Relaxed structures: C2/m ZnV2O6(10-1) on I41/amd ScVO4(101)

2 cells of ZnV2O6(10-1) on 2 of ScVO4(101), with [010] along [010]; the film is strained by +1.7% and −3.1% in the plane and +1.9% along its normal. The learned potential PET-MAD placed the film on the substrate, for up to three pairs of terminations. DFT then relaxed up to 6 Å on each side of the interface, with the rest of the substrate held and the rest of the film rigid, and the same atoms of each slab alone.

The interface (136 O, 16 Sc, 40 V and 12 Zn atoms), relaxed in r2SCAN+rVV10:
204
Lattice="-4.0377 5.4402 0 -7.3299 -5.4402 0 0 0 50.4" pbc="T T F"
O -7.446 -3.023 7.138
O -9.096 -0.81 7.141
O -3.412 -0.81 7.141
O -5.799 2.417 7.138
Sc -6.025 -4.469 7.383
Sc -4.379 0.971 7.383
O -6.094 -0.301 7.653
O -0.411 -0.301 7.653
O -8.496 2.129 7.836
O -2.812 2.129 7.836
V -8.761 -2.283 7.906
V -3.078 -2.283 7.906
V -5.992 -0.227 9.298
V -0.309 -0.227 9.298
O -6.231 -4.625 9.389
O -4.585 0.815 9.389
O -8.622 -2.18 9.638
O -2.938 -2.18 9.638
O -5.814 -1.741 10.051
O -7.388 0.384 10.052
O -1.704 0.384 10.052
O -4.168 3.7 10.051
Sc -4.721 -3.502 10.363
Sc -3.075 1.938 10.363
Sc -7.65 -1.459 11.465
Sc -1.967 -1.459 11.465
O -6.631 -3.28 11.836
O -9.098 0.042 11.836
O -3.414 0.042 11.836
O -4.985 2.161 11.836
O -3.779 -2.805 12.066
O -2.133 2.635 12.066
V -6.429 -4.772 12.619
O -6.151 -0.347 12.553
O -0.468 -0.347 12.553
V -4.783 0.668 12.619
V -9.271 -2.663 13.754
V -3.587 -2.663 13.754
O -7.903 -1.647 13.82
O -2.219 -1.647 13.82
O -6.237 -4.629 14.307
O -4.591 0.811 14.307
O -4.955 -2.048 14.565
O -7.433 1.29 14.565
O -1.75 1.29 14.565
O -3.309 3.392 14.565
Sc -6.429 -0.553 14.889
Sc -0.746 -0.553 14.889
Sc -5.234 -3.884 16.024
Sc -3.587 1.556 16.024
O -6.707 -2.389 16.348
O -8.267 -0.288 16.348
O -2.583 -0.288 16.348
O -5.061 3.051 16.348
O -7.071 -5.248 16.606
O -5.425 0.192 16.606
O -3.76 -2.79 17.093
O -2.114 2.65 17.093
V -8.075 -1.775 17.159
V -2.392 -1.775 17.159
V -6.88 -5.106 18.294
V -5.234 0.334 18.294
O -5.511 -4.091 18.36
O -3.865 1.35 18.36
O -2.211 -1.641 18.834
O -7.948 -1.681 18.896
O -5.059 -1.171 19.066
O -6.623 0.937 19.066
O -0.917 0.956 19.09
O -3.388 4.285 19.09
Sc -4.025 -2.987 19.48
Sc -2.398 2.438 19.482
Sc -6.867 -0.88 20.523
Sc -5.274 4.521 20.486
O -2.636 0.609 20.84
O -4.216 2.739 20.84
O -5.91 -2.733 20.857
O -8.364 0.572 20.858
O -6.975 3.258 21.147
O -5.382 0.221 21.445
O -8.968 -2.441 21.6
O -11.185 0.133 21.627
V -9.776 1.18 21.627
V -4.004 1.244 21.633
O -7.21 -1.136 22.933
V -6.965 3.263 22.891
V -8.561 -2.139 23.204
O -9.637 1.282 23.255
O -3.915 1.309 23.291
O -5.608 4.27 23.327
O -4.38 -1.545 23.419
O -6.782 1.69 23.418
Sc -5.646 0.024 23.554
Sc -11.342 0.015 23.725
O -8.106 -3.538 24.161
O -9.767 -1.299 24.16
O -5.497 0.128 25.608
O -2.885 0.015 25.677
O -4.856 2.667 25.677
O -7.415 2.924 25.696
O -4.365 5.194 25.941
O -9.574 1.305 26.104
O -7.592 -1.428 26.2
V -5.844 4.091 26.164
Zn -7.8 -3.628 26.282
Zn -9.759 -0.971 26.282
V -3.76 1.42 26.338
O -2.404 2.434 26.604
V -8.385 2.196 26.831
V -6.376 -0.529 26.88
O -5.147 -1.723 27.457
O -7.157 0.997 27.459
O -4.332 0.994 27.836
O -6.07 3.925 27.762
O -7.393 -3.431 28.31
O -9.454 -0.649 28.314
O -6.603 -0.699 28.927
O -8.64 2.007 28.893
O -1.999 0.644 29.449
O -4 3.34 29.449
V -5.34 -1.883 29.515
V -7.37 0.854 29.515
Zn -3.979 1.258 29.72
Zn -5.997 3.977 29.726
V -8.005 -3.836 29.795
V -10.025 -1.114 29.797
O -4.055 -0.966 30.006
O -6.126 1.826 30.007
O -8.803 -2.318 30.406
O -10.841 0.389 30.427
O -6.114 -2.458 30.878
O -8.132 0.262 30.878
O -1.729 -1.244 31.636
O -3.748 1.477 31.636
O -1.028 1.351 32.009
O -3.046 4.071 32.009
O -5.728 -0.101 32.526
O -7.746 2.619 32.526
V -9.183 -2.603 32.619
V -11.202 0.117 32.619
Zn -5.824 -2.21 32.823
Zn -7.843 0.51 32.823
V -2.466 -1.816 33.028
V -4.485 0.904 33.028
O -5.922 -4.319 33.123
O -7.941 -1.599 33.123
O -3.289 -0.328 33.636
O -5.308 2.393 33.636
O -2.592 2.265 34.011
O -4.611 4.985 34.011
O -5.537 -1.961 34.769
O -7.556 0.759 34.769
O -2.817 -2.086 35.142
O -4.836 0.634 35.142
O -7.517 -3.539 35.659
O -9.536 -0.819 35.659
V -3.642 -0.6 35.752
V -5.661 2.12 35.752
Zn -0.283 -0.207 35.956
Zn -2.302 2.513 35.956
V -6.275 -2.533 36.162
V -8.294 0.187 36.162
O -2.401 0.404 36.256
O -4.42 3.124 36.256
O -5.079 -3.765 36.769
O -7.098 -1.045 36.769
O -4.382 -1.173 37.145
O -6.4 1.547 37.145
O -7.327 -5.398 37.903
O -9.346 -2.678 37.903
O -6.625 -2.797 38.283
O -8.644 -0.077 38.283
O -2.009 -1.472 38.829
O -4.028 1.248 38.829
V -5.407 -4.002 38.882
V -7.426 -1.282 38.882
Zn -4.079 -0.898 39.078
Zn -6.098 1.822 39.078
O -4.122 -3.054 39.339
V -0.728 -0.512 39.307
O -6.141 -0.334 39.339
V -2.747 2.208 39.307
O -1.512 1.014 39.893
O -3.531 3.734 39.893
O -6.105 -4.513 40.306
O -8.123 -1.793 40.306
O -3.905 -0.778 41.029
O -5.924 1.942 41.029
O -0.978 -0.699 41.394
O -2.997 2.021 41.394
V -1.786 0.809 42.039
V -3.805 3.529 42.039
Zn -5.743 -4.246 42.221
Zn -7.762 -1.526 42.221
O -5.78 -2.166 42.411
O -7.799 0.554 42.411
V -4.372 -1.123 42.565
V -6.391 1.597 42.565
O -7.847 -3.689 42.651
O -9.866 -0.968 42.651
O -3.295 -2.428 43.193
O -2.665 0.157 43.249
O -5.314 0.293 43.193
O -4.683 2.877 43.249

The strained slab of C2/m ZnV2O6(10-1) alone (72 O, 24 V and 12 Zn atoms), relaxed in r2SCAN+rVV10:
108
Lattice="-4.0377 5.4402 0 -7.3299 -5.4402 0 0 0 30.72" pbc="T T F"
O -3.44 -2.505 6.486
O -2.872 0.126 6.542
O -5.459 0.215 6.486
O -4.891 2.846 6.542
O -7.503 -1.504 7.067
O -9.523 1.217 7.068
V -1.8 -1.233 7.173
V -3.818 1.487 7.173
O -0.446 -0.089 7.345
O -2.464 2.631 7.344
Zn -7.875 -3.486 7.535
Zn -9.894 -0.766 7.535
V -6.303 -0.506 7.697
V -8.322 2.214 7.697
O -5.102 -1.709 8.348
O -7.121 1.011 8.348
O -2.23 -1.605 8.711
O -4.248 1.116 8.711
O -7.321 -3.334 9.421
O -9.34 -0.614 9.421
O -6.589 -0.696 9.834
O -8.608 2.024 9.834
V -5.366 -1.896 10.432
O -1.982 0.649 10.387
V -7.385 0.824 10.432
O -4.001 3.37 10.387
Zn -4.034 1.217 10.666
Zn -6.052 3.937 10.666
V -8.018 -3.847 10.847
V -10.037 -1.127 10.847
O -4.086 -0.934 10.911
O -6.105 1.786 10.911
O -8.831 -2.34 11.448
O -10.85 0.38 11.448
O -6.103 -2.454 11.833
O -8.122 0.266 11.833
O -1.718 -1.24 12.591
O -3.737 1.48 12.591
O -1.017 1.355 12.964
O -3.036 4.075 12.964
O -5.717 -0.097 13.48
O -7.736 2.623 13.48
V -9.172 -2.599 13.574
V -11.191 0.121 13.574
Zn -5.813 -2.206 13.778
Zn -7.832 0.514 13.778
V -2.456 -1.812 13.983
V -4.475 0.908 13.983
O -5.912 -4.315 14.078
O -7.931 -1.595 14.078
O -3.279 -0.324 14.591
O -5.298 2.396 14.591
O -2.582 2.268 14.966
O -4.601 4.989 14.966
O -5.527 -1.957 15.724
O -7.546 0.763 15.724
O -2.807 -2.082 16.097
O -4.826 0.638 16.097
O -7.507 -3.535 16.614
O -9.525 -0.815 16.614
V -3.632 -0.596 16.707
V -5.651 2.124 16.707
Zn -0.273 -0.203 16.911
Zn -2.292 2.517 16.911
V -6.264 -2.529 17.116
V -8.283 0.191 17.116
O -2.391 0.408 17.211
O -4.409 3.128 17.211
O -5.069 -3.761 17.724
O -7.088 -1.041 17.724
O -4.371 -1.169 18.099
O -6.39 1.551 18.099
O -7.316 -5.395 18.857
O -9.335 -2.674 18.857
O -6.615 -2.793 19.238
O -8.634 -0.073 19.238
V -5.397 -3.998 19.837
O -1.999 -1.469 19.784
V -7.416 -1.278 19.837
O -4.018 1.251 19.784
Zn -4.069 -0.894 20.033
Zn -6.087 1.826 20.033
O -4.112 -3.05 20.294
V -0.718 -0.509 20.262
O -6.131 -0.33 20.294
V -2.737 2.212 20.262
O -1.502 1.018 20.848
O -3.521 3.738 20.848
O -6.094 -4.51 21.261
O -8.113 -1.79 21.261
O -3.895 -0.774 21.984
O -5.914 1.946 21.984
O -0.967 -0.695 22.349
O -2.986 2.025 22.349
V -1.776 0.813 22.994
V -3.795 3.533 22.994
Zn -5.733 -4.243 23.176
Zn -7.752 -1.522 23.176
O -5.769 -2.162 23.366
O -7.788 0.558 23.366
V -4.361 -1.119 23.519
V -6.38 1.601 23.519
O -7.837 -3.685 23.605
O -9.856 -0.965 23.605
O -3.285 -2.424 24.148
O -5.303 0.296 24.148
O -2.654 0.161 24.204
O -4.673 2.881 24.204
